Relaxed structures from a DFT study of W on Ni's site in Ni (Fm-3m)

They can include metastable forms and reference structures, such as a clean host or a free molecule. Learned potentials proposed many of the starting structures, and made any amorphous part.

A periodic cell (Ni107W, net moment 66.1 μB), relaxed in RPBE:
108
Lattice="0 -10.6589 0 -10.6589 0 0 0 0 -10.6589" pbc="T T T"
Ni -7.095 -8.882 -8.882
Ni -3.564 -8.882 -8.882
W 0 -8.882 -8.882
Ni -8.87 -7.094 -8.882
Ni -5.329 -7.102 -8.882
Ni -1.789 -7.094 -8.882
Ni -7.088 -5.312 -8.882
Ni -3.571 -5.312 -8.882
Ni 0 -5.319 -8.882
Ni -8.879 -3.553 -8.882
Ni -5.329 -3.553 -8.882
Ni -1.78 -3.553 -8.882
Ni -7.088 -1.794 -8.882
Ni -3.571 -1.794 -8.882
Ni 0 -1.787 -8.882
Ni -8.87 -0.012 -8.882
Ni -5.329 -0.004 -8.882
Ni -1.789 -0.012 -8.882
Ni -8.87 -8.882 -7.094
Ni -5.329 -8.882 -7.102
Ni -1.789 -8.882 -7.094
Ni -7.101 -7.102 -7.102
Ni -3.558 -7.102 -7.102
Ni 0 -7.094 -7.094
Ni -8.879 -5.325 -7.102
Ni -5.329 -5.329 -7.102
Ni -1.78 -5.325 -7.102
Ni -7.105 -3.553 -7.102
Ni -3.554 -3.553 -7.102
Ni 0 -3.553 -7.102
Ni -8.879 -1.781 -7.102
Ni -5.329 -1.777 -7.102
Ni -1.78 -1.781 -7.102
Ni -7.101 -0.004 -7.102
Ni -3.558 -0.004 -7.102
Ni 0 -0.012 -7.094
Ni -7.088 -8.882 -5.312
Ni -3.571 -8.882 -5.312
Ni 0 -8.882 -5.319
Ni -8.879 -7.102 -5.325
Ni -5.329 -7.102 -5.329
Ni -1.78 -7.102 -5.325
Ni -7.104 -5.328 -5.328
Ni -3.555 -5.328 -5.328
Ni 0 -5.312 -5.312
Ni -8.878 -3.553 -5.329
Ni -5.329 -3.553 -5.328
Ni -1.781 -3.553 -5.329
Ni -7.104 -1.778 -5.328
Ni -3.555 -1.778 -5.328
Ni 0 -1.794 -5.312
Ni -8.879 -0.004 -5.325
Ni -5.329 -0.004 -5.329
Ni -1.78 -0.004 -5.325
Ni -8.879 -8.882 -3.553
Ni -5.329 -8.882 -3.553
Ni -1.78 -8.882 -3.553
Ni -7.105 -7.102 -3.553
Ni -3.554 -7.102 -3.553
Ni 0 -7.102 -3.553
Ni -8.878 -5.329 -3.553
Ni -5.329 -5.328 -3.553
Ni -1.781 -5.329 -3.553
Ni -7.104 -3.553 -3.553
Ni -3.555 -3.553 -3.553
Ni 0 -3.553 -3.553
Ni -8.878 -1.777 -3.553
Ni -5.329 -1.778 -3.553
Ni -1.781 -1.777 -3.553
Ni -7.105 -0.004 -3.553
Ni -3.554 -0.004 -3.553
Ni 0 -0.004 -3.553
Ni -7.088 -8.882 -1.794
Ni -3.571 -8.882 -1.794
Ni 0 -8.882 -1.787
Ni -8.879 -7.102 -1.781
Ni -5.329 -7.102 -1.777
Ni -1.78 -7.102 -1.781
Ni -7.104 -5.328 -1.778
Ni -3.555 -5.328 -1.778
Ni 0 -5.312 -1.794
Ni -8.878 -3.553 -1.777
Ni -5.329 -3.553 -1.778
Ni -1.781 -3.553 -1.777
Ni -7.104 -1.778 -1.778
Ni -3.555 -1.778 -1.778
Ni 0 -1.794 -1.794
Ni -8.879 -0.004 -1.781
Ni -5.329 -0.004 -1.777
Ni -1.78 -0.004 -1.781
Ni -8.87 -8.882 -0.012
Ni -5.329 -8.882 -0.004
Ni -1.789 -8.882 -0.012
Ni -7.101 -7.102 -0.004
Ni -3.558 -7.102 -0.004
Ni 0 -7.094 -0.012
Ni -8.879 -5.325 -0.004
Ni -5.329 -5.329 -0.004
Ni -1.78 -5.325 -0.004
Ni -7.105 -3.553 -0.004
Ni -3.554 -3.553 -0.004
Ni 0 -3.553 -0.004
Ni -8.879 -1.781 -0.004
Ni -5.329 -1.777 -0.004
Ni -1.78 -1.781 -0.004
Ni -7.101 -0.004 -0.004
Ni -3.558 -0.004 -0.004
Ni 0 -0.012 -0.012
